Relaxed structures from a DFT study of As substituting for Si at the coincidence interface of Si-terminated CoSi2(111) with N-terminated WC-type TaN(0001)

They can include metastable forms and reference structures, such as a clean host or a free molecule. Learned potentials proposed many of the starting structures, and made any amorphous part.

A periodic cell (AsCo35N48Si69Ta36), relaxed in r2SCAN with the first 45 atoms held:
189
Lattice="9.3964 3.255 0 -7.5171 6.51 0 -0.7754 0.2275 25.0582" pbc="T T T"
Ta 1.243 6.477 20.294
Ta -1.62 7.061 20.345
Ta -4.402 7.584 20.32
Ta 0.317 9.251 20.282
Ta 0.34 1.654 20.4
Ta -2.516 2.176 20.389
Ta 5.021 3.206 20.403
Ta 2.19 3.766 20.399
Ta -0.641 4.386 20.411
Ta -3.502 4.877 20.402
Ta -6.312 5.417 20.385
Ta 4.037 5.917 20.4
N -1.221 1.073 21.616
N 5.325 4.849 21.649
N 1.466 8.096 21.562
N -2.223 3.815 21.657
N -5.101 4.271 21.656
N -0.349 6.086 21.668
N -5.903 7.038 21.727
N -1.121 8.677 21.718
N 3.455 2.626 21.77
N 0.604 3.313 21.799
N 2.375 5.402 21.755
N -3.159 6.54 21.75
Si 0.085 7.573 22.545
Si -4.241 7.507 22.83
Si 1.646 4.193 22.98
Si -0.588 0.895 23.198
Si -2.207 4.074 23.346
Si 5.314 4.475 23.313
Si 3.679 7.435 23.266
Co -2.213 6.383 23.612
Co -6.064 6.495 23.664
Co 6.92 2.899 23.793
Co 3.489 3.047 23.754
Co 1.75 6.306 23.801
Co -0.223 3.015 23.899
Co -4.011 3.235 24.411
Si -0.274 5.268 24.539
Si -4.089 5.486 24.519
Si 1.522 8.485 24.531
Si -2.158 1.924 24.7
Si 1.625 2.029 24.684
Si 3.479 5.184 24.723
Si -2.314 8.387 24.719
Si -1.385 6.024 0.985
Si 2.341 6.042 1.034
Si -5.212 6.06 0.992
Si 0.411 9.249 1.048
Si 0.467 2.773 1.108
Si 4.204 2.786 1.095
Si 6.066 5.921 1.456
Co -3.293 4.908 1.697
Co 0.453 4.954 1.782
Co 2.325 8.215 1.766
Co -1.406 1.63 1.902
Co 2.346 1.668 1.861
Co 4.157 4.915 1.937
Co -1.461 8.159 1.871
Si -1.395 3.852 2.636
Si -3.322 7.06 2.615
Si 0.456 7.112 2.584
Si 4.176 7.141 2.633
Si 0.48 0.586 2.652
Si 2.285 3.834 2.655
Si 6.074 3.785 2.708
Si -3.297 4.912 4.086
Si 0.447 4.92 4.114
Si 2.341 8.205 4.113
Si -1.444 1.636 4.201
Si 2.315 1.672 4.159
Si 4.181 4.931 4.218
Si -1.444 8.181 4.17
Co -1.424 3.803 4.93
Co -3.337 7.081 4.894
Co 0.478 7.105 4.859
Co 4.225 7.136 4.923
Co 0.45 0.591 4.968
Co 2.295 3.828 4.951
Co 6.046 3.838 4.999
Si -1.414 6.016 5.547
Si 4.174 2.746 5.739
Si 2.34 6.026 5.665
Si 0.432 9.261 5.683
Si 0.451 2.736 5.78
Si -5.207 6.024 5.753
Si 6.071 6.006 5.752
Si -3.317 7.133 7.143
Si 0.499 7.132 7.143
Si 0.394 0.568 7.241
Si -1.413 3.751 7.206
Si 2.329 3.847 7.204
Si 4.182 7.107 7.199
Si 6.033 3.839 7.284
Co -1.396 6.036 7.785
Co 2.379 6.007 7.977
Co 0.415 9.254 7.989
Co 4.151 2.738 8.12
Co 6.035 6.02 8.144
Co 0.438 2.746 8.232
Co -5.228 6.004 8.161
Si -3.231 4.99 8.339
Si 0.453 5 8.482
Si -1.47 8.126 8.753
Si 2.241 8.11 8.834
Si -1.478 1.601 8.863
Si 4.144 4.875 8.9
As 2.32 1.645 9.02
Si -1.513 5.852 10.062
Si 0.322 9.131 10.214
Si 2.239 5.837 10.266
Co -3.52 4.738 10.431
Si 5.996 5.718 10.391
Si 4.194 2.692 10.462
Si -5.489 5.947 10.452
Si 0.365 2.361 10.569
Co 0.336 4.549 10.594
Co -1.458 7.977 11.061
Co -1.546 1.392 11.201
Co 1.981 7.925 11.184
Co 4.093 4.912 11.385
Co 2.416 1.524 11.544
Si -1.711 3.755 11.571
Si -3.28 6.655 11.589
Si 4.146 7.138 11.649
Si 0.187 6.486 11.68
Si 6.003 3.626 11.992
Si 1.893 3.832 12.191
Si -7.469 6.617 12.276
N -1.293 8.745 13.106
N -1.218 1.052 13.175
N 3.222 2.706 13.21
N -2.142 3.812 13.245
N 5.284 4.77 13.156
N 2.455 5.264 13.232
N -6.063 7.09 13.187
N 1.604 8.251 13.159
N -5.027 4.299 13.29
N -0.287 6.019 13.268
N -3.159 6.47 13.277
N 0.65 3.301 13.368
Ta -2.522 2.156 14.5
Ta 4.929 3.207 14.533
Ta -3.457 4.857 14.534
Ta 4.058 5.906 14.524
Ta 1.28 6.538 14.512
Ta -1.588 7.077 14.509
Ta -4.443 7.586 14.518
Ta 0.276 9.214 14.522
Ta 0.286 1.673 14.594
Ta -0.631 4.371 14.56
Ta -6.254 5.41 14.562
Ta 2.167 3.783 14.702
N -1.285 1.09 16.016
N -2.209 3.785 16.012
N -5.025 4.313 16.016
N 5.302 4.862 16.008
N 2.503 5.434 16.05
N -0.321 5.984 16.003
N -3.153 6.501 15.997
N -5.978 7.056 16.032
N 1.557 8.14 16.003
N -1.283 8.678 15.999
N 3.425 2.682 16.059
N 0.595 3.262 16.092
Ta 1.236 6.51 17.434
Ta -1.59 7.048 17.432
Ta 0.292 9.224 17.426
Ta 0.288 1.628 17.481
Ta -2.528 2.17 17.456
Ta 4.995 3.248 17.46
Ta 2.175 3.792 17.507
Ta -0.656 4.344 17.476
Ta -3.467 4.871 17.458
Ta -6.28 5.417 17.453
Ta 4.061 5.958 17.468
Ta -4.405 7.579 17.451
N 1.55 8.134 18.844
N -1.263 1.104 18.883
N 3.442 2.703 18.905
N 0.605 3.268 18.928
N -2.217 3.806 18.918
N -5.043 4.327 18.91
N 5.312 4.864 18.913
N 2.493 5.409 18.894
N -0.342 5.976 18.87
N -3.157 6.493 18.881
N -5.978 7.042 18.897
N -1.269 8.673 18.866

A periodic cell (AsCo35N48Si69Ta36), relaxed in r2SCAN with the first 45 atoms held:
189
Lattice="9.3964 3.255 0 -7.5171 6.51 0 -0.7754 0.2275 25.0582" pbc="T T T"
Ta 1.243 6.477 20.294
Ta -1.62 7.061 20.345
Ta -4.402 7.584 20.32
Ta 0.317 9.251 20.282
Ta 0.34 1.654 20.4
Ta -2.516 2.176 20.389
Ta 5.021 3.206 20.403
Ta 2.19 3.766 20.399
Ta -0.641 4.386 20.411
Ta -3.502 4.877 20.402
Ta -6.312 5.417 20.385
Ta 4.037 5.917 20.4
N -1.221 1.073 21.616
N 5.325 4.849 21.649
N 1.466 8.096 21.562
N -2.223 3.815 21.657
N -5.101 4.271 21.656
N -0.349 6.086 21.668
N -5.903 7.038 21.727
N -1.121 8.677 21.718
N 3.455 2.626 21.77
N 0.604 3.313 21.799
N 2.375 5.402 21.755
N -3.159 6.54 21.75
Si 0.085 7.573 22.545
Si -4.241 7.507 22.83
Si 1.646 4.193 22.98
Si -0.588 0.895 23.198
Si -2.207 4.074 23.346
Si 5.314 4.475 23.313
Si 3.679 7.435 23.266
Co -2.213 6.383 23.612
Co -6.064 6.495 23.664
Co 6.92 2.899 23.793
Co 3.489 3.047 23.754
Co 1.75 6.306 23.801
Co -0.223 3.015 23.899
Co -4.011 3.235 24.411
Si -0.274 5.268 24.539
Si -4.089 5.486 24.519
Si 1.522 8.485 24.531
Si -2.158 1.924 24.7
Si 1.625 2.029 24.684
Si 3.479 5.184 24.723
Si -2.314 8.387 24.719
Si 7.941 2.772 1.049
Si -5.206 6.093 0.992
Si -1.378 6.051 0.991
Si 2.352 6.075 1.032
Si 0.483 2.814 1.102
Si 4.221 2.814 1.09
Si 6.08 5.971 1.461
Co -3.293 4.951 1.707
Co 0.468 4.995 1.789
Co 2.333 8.248 1.769
Co -1.392 1.682 1.891
Co 2.365 1.71 1.861
Co 4.177 4.95 1.927
Co -1.439 8.194 1.875
Si 0.497 0.63 2.623
Si -1.382 3.91 2.633
Si 2.302 3.882 2.648
Si -3.304 7.109 2.616
Si 0.474 7.151 2.613
Si 4.185 7.179 2.636
Si 6.098 3.831 2.69
Si -3.28 4.997 4.095
Si 0.474 5.008 4.13
Si 2.364 8.264 4.117
Si -1.402 1.746 4.186
Si 2.36 1.754 4.161
Si 4.225 5.005 4.209
Si -1.388 8.26 4.18
Co 0.478 0.672 4.91
Co -1.409 3.921 4.918
Co 2.339 3.926 4.94
Co -3.27 7.169 4.891
Co 0.507 7.178 4.906
Co 4.246 7.188 4.925
Co 6.115 3.94 4.965
Si -5.16 6.109 5.65
Si -1.382 6.099 5.648
Si 0.475 2.843 5.709
Si 4.233 2.848 5.679
Si 2.368 6.098 5.722
Si 0.489 9.349 5.68
Si -3.277 2.858 5.755
Si 0.46 0.712 7.204
Si -1.355 3.93 7.207
Si 2.375 3.958 7.228
Si 6.152 3.993 7.232
Si 0.533 7.209 7.199
Si 4.226 7.199 7.21
Si -3.26 7.276 7.168
Co -1.353 6.147 7.937
Co -5.173 6.177 7.939
Co 0.51 2.866 8.04
Co 4.287 2.932 7.991
Co 0.484 9.38 7.978
Co 2.379 6.11 8.065
Co -3.263 2.89 8.151
Si -3.261 5.125 8.418
Si -1.34 1.754 8.831
Si 2.427 1.831 8.776
Si 0.491 5.042 8.8
Si -1.387 8.29 8.758
Si 2.364 8.283 8.755
Si 4.224 5.07 8.877
Si 4.412 2.991 10.222
Si -5.09 6.093 10.152
Si -1.373 6.151 10.206
Si 0.431 9.263 10.199
Si 0.566 2.916 10.29
Si 6.175 5.831 10.399
Si 2.341 6.064 10.381
Co -3.261 4.844 10.544
Co 2.322 8.284 11.046
Co 2.692 1.934 11.078
Co 0.344 5.015 11.121
Co -1.396 8.294 11.143
Co -1.206 1.583 11.181
Co 4.285 5.018 11.405
As 0.85 0.682 11.635
Si -3.206 6.875 11.6
Si 4.319 7.278 11.592
Si -1.559 3.843 11.658
Si 0.428 7.167 11.956
Si 2.039 3.792 12.244
Si 6.466 3.802 12.235
N 5.306 4.766 13.144
N -0.229 5.984 13.144
N 1.493 8.054 13.11
N -1.298 8.731 13.116
N -1.411 1.062 13.162
N 3.266 2.684 13.235
N 0.69 3.254 13.349
N -2.154 3.798 13.276
N -5.022 4.304 13.274
N 2.495 5.228 13.262
N -3.187 6.509 13.267
N -6.076 7.026 13.336
Ta 4.931 3.197 14.534
Ta -3.46 4.864 14.532
Ta -6.31 5.368 14.522
Ta 4.061 5.899 14.515
Ta 1.286 6.46 14.537
Ta -1.579 7.042 14.488
Ta -4.446 7.569 14.542
Ta 0.29 9.188 14.505
Ta 0.231 1.631 14.572
Ta -2.547 2.178 14.554
Ta -0.619 4.351 14.553
Ta 2.171 3.752 14.722
N -1.3 1.076 16.021
N -2.21 3.79 16.024
N -5.036 4.309 16.004
N 5.292 4.852 16.024
N -0.326 5.958 16.006
N -3.152 6.489 15.999
N -6.002 7.035 16.022
N 1.54 8.114 15.997
N -1.281 8.655 15.992
N 3.427 2.668 16.073
N 0.58 3.238 16.086
N 2.507 5.409 16.066
Ta -6.288 5.406 17.444
Ta 1.232 6.496 17.439
Ta -1.592 7.036 17.429
Ta 0.287 9.211 17.422
Ta 0.281 1.614 17.476
Ta -2.534 2.162 17.467
Ta 4.994 3.236 17.463
Ta 2.172 3.778 17.513
Ta -0.659 4.332 17.477
Ta -3.474 4.864 17.458
Ta 4.057 5.95 17.47
Ta -4.414 7.566 17.452
N 1.548 8.127 18.843
N -1.265 1.097 18.882
N 3.441 2.696 18.907
N 0.602 3.26 18.927
N -2.22 3.804 18.919
N -5.048 4.323 18.908
N 5.308 4.859 18.915
N 2.492 5.401 18.895
N -0.345 5.969 18.871
N -3.159 6.488 18.88
N -5.983 7.035 18.895
N -1.27 8.666 18.865

A slab (AsCo35N48Si69Ta36), relaxed in r2SCAN with the first 45 atoms held:
189
Lattice="9.3964 3.255 0 -7.5171 6.51 0 0 0 36.38" pbc="T T F"
Ta 7.834 2.741 13.385
Ta 1.243 6.477 13.397
Ta -1.62 7.061 13.447
Ta -4.402 7.584 13.423
Ta 0.34 1.654 13.502
Ta 5.021 3.206 13.506
Ta 2.19 3.766 13.502
Ta -0.641 4.386 13.514
Ta -3.502 4.877 13.504
Ta 6.88 5.431 13.491
Ta 4.037 5.917 13.502
Ta 3.084 8.672 13.487
N -1.221 1.073 14.719
N 1.466 8.096 14.665
N -2.223 3.815 14.759
N 5.325 4.849 14.752
N -0.349 6.086 14.77
N -5.903 7.038 14.83
N 4.295 7.526 14.759
N -1.121 8.677 14.821
N 3.455 2.626 14.873
N 0.604 3.313 14.901
N 2.375 5.402 14.858
N -3.159 6.54 14.853
Si 0.085 7.573 15.648
Si -4.241 7.507 15.932
Si 1.646 4.193 16.083
Si -0.588 0.895 16.301
Si -2.207 4.074 16.448
Si 5.314 4.475 16.415
Si 3.679 7.435 16.369
Co -2.213 6.383 16.715
Co -6.064 6.495 16.767
Co 6.92 2.899 16.895
Co 3.489 3.047 16.857
Co 1.75 6.306 16.904
Co -0.223 3.015 17.001
Co 5.385 6.49 17.513
Si -0.274 5.268 17.642
Si -4.089 5.486 17.621
Si 1.522 8.485 17.634
Si -2.158 1.924 17.802
Si 5.203 1.877 17.822
Si 1.625 2.029 17.787
Si 3.479 5.184 17.825
N 1.542 0.548 6.513
N 6.242 2.172 6.504
N 3.427 2.716 6.516
N 0.609 3.262 6.521
N -2.211 3.803 6.524
N 8.124 4.349 6.513
N 5.307 4.886 6.523
N 2.492 5.427 6.514
N -0.333 5.969 6.507
N -3.156 6.51 6.512
N 4.364 7.598 6.52
N 1.545 8.142 6.5
Ta 3.112 1.078 7.578
Ta 0.295 1.626 7.587
Ta 7.812 2.709 7.565
Ta 4.995 3.249 7.584
Ta 2.178 3.793 7.588
Ta -0.644 4.336 7.591
Ta -3.465 4.875 7.592
Ta 6.874 5.423 7.594
Ta 4.058 5.961 7.593
Ta 1.237 6.503 7.567
Ta -1.587 7.045 7.571
Ta 3.113 8.674 7.578
N 1.546 0.539 9.144
N 6.243 2.166 9.133
N 3.429 2.708 9.148
N 8.127 4.347 9.144
N 2.493 5.413 9.145
N -0.334 5.957 9.137
N -3.154 6.499 9.143
N 1.551 8.132 9.128
N 0.609 3.253 9.154
N -2.212 3.794 9.157
N 5.308 4.878 9.156
N 4.368 7.585 9.152
Ta 7.815 2.714 10.536
Ta 1.236 6.502 10.54
Ta -1.587 7.046 10.549
Ta 3.113 1.078 10.553
Ta 0.297 1.63 10.57
Ta 4.996 3.251 10.568
Ta 2.177 3.79 10.571
Ta -0.647 4.336 10.576
Ta -3.468 4.873 10.576
Ta 6.873 5.427 10.578
Ta 4.056 5.958 10.577
Ta 3.114 8.674 10.558
N 1.54 0.534 12.001
N -1.255 1.105 11.991
N 6.249 2.165 11.976
N 3.439 2.707 12.006
N 0.612 3.267 12.024
N -2.214 3.808 12.03
N 5.311 4.867 12.024
N 2.49 5.401 11.996
N -0.342 5.971 11.979
N -3.158 6.495 11.992
N 4.35 7.582 12.02
N 1.55 8.13 11.952
Si -2.169 6.25 19.149
Si 7.143 2.965 19.21
Si -5.999 6.285 19.151
Si 1.558 6.267 19.194
Si -0.305 3.002 19.266
Si 3.428 3.008 19.25
Si 5.278 6.143 19.614
Co -4.085 5.127 19.862
Co 1.534 8.435 19.932
Co 1.574 1.889 20.03
Co 5.276 1.869 20.04
Co -0.327 5.184 19.954
Co 3.377 5.133 20.095
Co 7.212 5.122 20.058
Si -0.299 0.808 20.794
Si -2.176 4.088 20.782
Si 1.504 4.057 20.807
Si -4.098 7.279 20.79
Si -0.329 7.333 20.777
Si 3.385 7.357 20.783
Si 5.301 4.005 20.851
Si 1.548 1.887 22.335
Si 5.301 1.876 22.347
Si -4.092 5.14 22.259
Si -0.333 5.157 22.298
Si 1.541 8.41 22.287
Si 3.413 5.137 22.378
Si 7.181 5.135 22.362
Co -0.335 0.8 23.085
Co 5.295 4.049 23.122
Co -2.217 4.067 23.066
Co 1.528 4.057 23.093
Co -4.096 7.286 23.077
Co -0.321 7.316 23.074
Co 3.424 7.33 23.068
Si -0.346 2.973 23.85
Si -5.979 6.227 23.849
Si -2.206 6.227 23.838
Si 1.548 6.232 23.848
Si 5.3 6.236 23.842
Si 3.409 2.953 23.855
Si 7.185 2.966 23.856
Si -0.338 0.798 25.39
Si 5.3 4.045 25.412
Si -2.212 4.053 25.382
Si 1.541 4.05 25.384
Si -4.095 7.306 25.389
Si -0.329 7.306 25.383
Si 3.423 7.308 25.384
Co -5.976 6.222 26.147
Co -2.209 6.223 26.139
Co 1.545 6.215 26.149
Co 5.304 6.22 26.145
Co -0.333 2.966 26.151
Co 3.414 2.964 26.157
Co 7.185 2.961 26.155
Si 1.542 1.873 26.946
Si 5.303 1.877 26.936
Si -4.091 5.135 26.921
Si -0.337 5.135 26.938
Si 3.427 5.135 26.94
Si 7.182 5.133 26.931
Si 1.549 8.387 26.935
Si -0.34 2.962 28.433
Si 3.425 2.96 28.437
Si -2.201 6.215 28.447
Si 1.548 6.224 28.433
Si 7.183 2.962 28.455
Si -5.977 6.231 28.453
Si 5.294 6.21 28.453
Co 1.54 1.887 29.24
Co 5.289 1.884 29.226
Co -4.092 5.133 29.202
Co -0.323 5.13 29.232
Co 3.418 5.125 29.234
Co 7.197 5.14 29.221
Co 1.545 8.369 29.225
Si -0.342 0.771 29.868
Si -2.228 4.054 29.852
Si 5.323 4.052 29.863
Si -4.09 7.286 29.859
Si -0.349 7.316 29.865
Si 3.437 7.313 29.856
As 1.545 4.047 30.112

A slab (AsCo35N48Si69Ta36), relaxed in r2SCAN with the first 45 atoms held:
189
Lattice="9.3964 3.255 0 -7.5171 6.51 0 0 0 36.38" pbc="T T F"
Ta 7.834 2.741 13.385
Ta 1.243 6.477 13.397
Ta -1.62 7.061 13.447
Ta -4.402 7.584 13.423
Ta 0.34 1.654 13.502
Ta 5.021 3.206 13.506
Ta 2.19 3.766 13.502
Ta -0.641 4.386 13.514
Ta -3.502 4.877 13.504
Ta 6.88 5.431 13.491
Ta 4.037 5.917 13.502
Ta 3.084 8.672 13.487
N -1.221 1.073 14.719
N 1.466 8.096 14.665
N -2.223 3.815 14.759
N 5.325 4.849 14.752
N -0.349 6.086 14.77
N -5.903 7.038 14.83
N 4.295 7.526 14.759
N -1.121 8.677 14.821
N 3.455 2.626 14.873
N 0.604 3.313 14.901
N 2.375 5.402 14.858
N -3.159 6.54 14.853
Si 0.085 7.573 15.648
Si -4.241 7.507 15.932
Si 1.646 4.193 16.083
Si -0.588 0.895 16.301
Si -2.207 4.074 16.448
Si 5.314 4.475 16.415
Si 3.679 7.435 16.369
Co -2.213 6.383 16.715
Co -6.064 6.495 16.767
Co 6.92 2.899 16.895
Co 3.489 3.047 16.857
Co 1.75 6.306 16.904
Co -0.223 3.015 17.001
Co 5.385 6.49 17.513
Si -0.274 5.268 17.642
Si -4.089 5.486 17.621
Si 1.522 8.485 17.634
Si -2.158 1.924 17.802
Si 5.203 1.877 17.822
Si 1.625 2.029 17.787
Si 3.479 5.184 17.825
N 1.542 0.547 6.514
N 6.243 2.172 6.505
N 3.427 2.716 6.517
N 0.609 3.262 6.522
N -2.211 3.803 6.525
N 8.124 4.349 6.514
N 5.308 4.886 6.524
N 2.492 5.427 6.515
N -0.333 5.969 6.508
N -3.156 6.511 6.513
N 4.364 7.598 6.521
N 1.545 8.142 6.501
Ta 3.112 1.078 7.579
Ta 0.295 1.626 7.587
Ta 7.812 2.709 7.565
Ta 4.995 3.249 7.585
Ta 2.178 3.792 7.588
Ta -0.644 4.335 7.592
Ta -3.464 4.875 7.593
Ta 6.875 5.422 7.595
Ta 4.058 5.96 7.593
Ta 1.237 6.503 7.568
Ta -1.587 7.045 7.572
Ta 3.113 8.674 7.579
N 1.546 0.539 9.144
N 6.243 2.166 9.134
N 3.429 2.708 9.149
N 8.127 4.346 9.145
N 2.493 5.413 9.146
N -0.334 5.957 9.138
N -3.154 6.499 9.144
N 1.551 8.132 9.129
N 0.609 3.253 9.155
N -2.212 3.793 9.158
N 5.309 4.877 9.156
N 4.368 7.585 9.153
Ta 7.815 2.714 10.537
Ta 1.236 6.502 10.54
Ta -1.587 7.046 10.549
Ta 3.113 1.078 10.554
Ta 0.297 1.63 10.57
Ta 4.996 3.251 10.568
Ta 2.178 3.79 10.571
Ta -0.647 4.336 10.577
Ta -3.468 4.873 10.577
Ta 6.873 5.427 10.578
Ta 4.056 5.957 10.578
Ta 3.114 8.673 10.558
N 1.54 0.534 12.001
N -1.254 1.105 11.991
N 6.249 2.165 11.977
N 3.439 2.707 12.006
N 0.612 3.267 12.024
N -2.214 3.808 12.03
N 5.311 4.867 12.024
N 2.49 5.401 11.996
N -0.342 5.971 11.979
N -3.158 6.495 11.992
N 4.35 7.582 12.02
N 1.55 8.13 11.952
Si -2.168 6.25 19.149
Si 3.427 3.009 19.249
Si 7.143 2.966 19.21
Si -5.999 6.286 19.152
Si 1.558 6.268 19.193
Si -0.305 3.003 19.267
Si 5.276 6.143 19.614
Co -4.085 5.128 19.862
Co 1.534 8.437 19.932
Co 1.573 1.892 20.032
Co 5.276 1.869 20.039
Co -0.325 5.184 19.956
Co 3.374 5.133 20.096
Co 7.211 5.123 20.058
Si -0.299 0.81 20.794
Si -2.176 4.088 20.783
Si 1.505 4.057 20.815
Si -4.099 7.28 20.789
Si -0.329 7.334 20.778
Si 3.384 7.358 20.782
Si 5.299 4.006 20.851
Si 1.547 1.888 22.338
Si 5.3 1.877 22.345
Si -4.091 5.141 22.258
Si -0.333 5.157 22.301
Si 1.541 8.411 22.287
Si 3.41 5.137 22.379
Si 7.181 5.138 22.363
Co -0.336 0.8 23.087
Co -2.218 4.069 23.067
Co 1.527 4.058 23.106
Co 5.296 4.051 23.121
Co -4.096 7.286 23.076
Co -0.323 7.319 23.074
Co 3.424 7.331 23.067
Si -5.98 6.228 23.847
Si -2.206 6.229 23.838
Si 1.548 6.235 23.846
Si 5.299 6.237 23.842
Si -0.349 2.972 23.86
Si 3.41 2.953 23.854
Si 7.184 2.968 23.857
Si -0.34 0.798 25.39
Si 1.54 4.049 25.401
Si 5.298 4.047 25.41
Si -2.213 4.055 25.379
Si -4.092 7.304 25.384
Si -0.33 7.31 25.382
Si 3.423 7.311 25.382
Co -5.979 6.222 26.146
Co -2.214 6.224 26.142
Co 1.549 6.219 26.146
Co 5.305 6.227 26.145
Co -0.34 2.964 26.156
Co 3.42 2.963 26.157
Co 7.184 2.959 26.158
Si 1.58 1.856 26.928
Si 5.303 1.878 26.944
Si -4.095 5.139 26.927
Si 3.428 5.135 26.936
Si 7.144 5.11 26.922
Si -0.334 5.178 26.919
Si 1.547 8.383 26.941
As -0.336 2.965 28.458
Si 3.418 2.966 28.462
Si 7.187 2.964 28.463
Si -5.988 6.226 28.456
Si -2.213 6.216 28.454
Si 1.547 6.203 28.454
Si 5.315 6.23 28.456
Co 5.303 1.876 29.227
Co -4.106 5.148 29.212
Co -0.335 5.129 29.248
Co 3.445 5.139 29.222
Co 7.186 5.134 29.25
Co 1.542 8.366 29.226
Co 1.538 1.88 29.256
Si 5.312 4.046 29.881
Si -4.098 7.311 29.88
Si -0.34 7.296 29.883
Si 3.427 7.303 29.875
Si -0.337 0.722 29.969
Si -2.274 4.083 29.962
Si 1.606 4.081 29.968
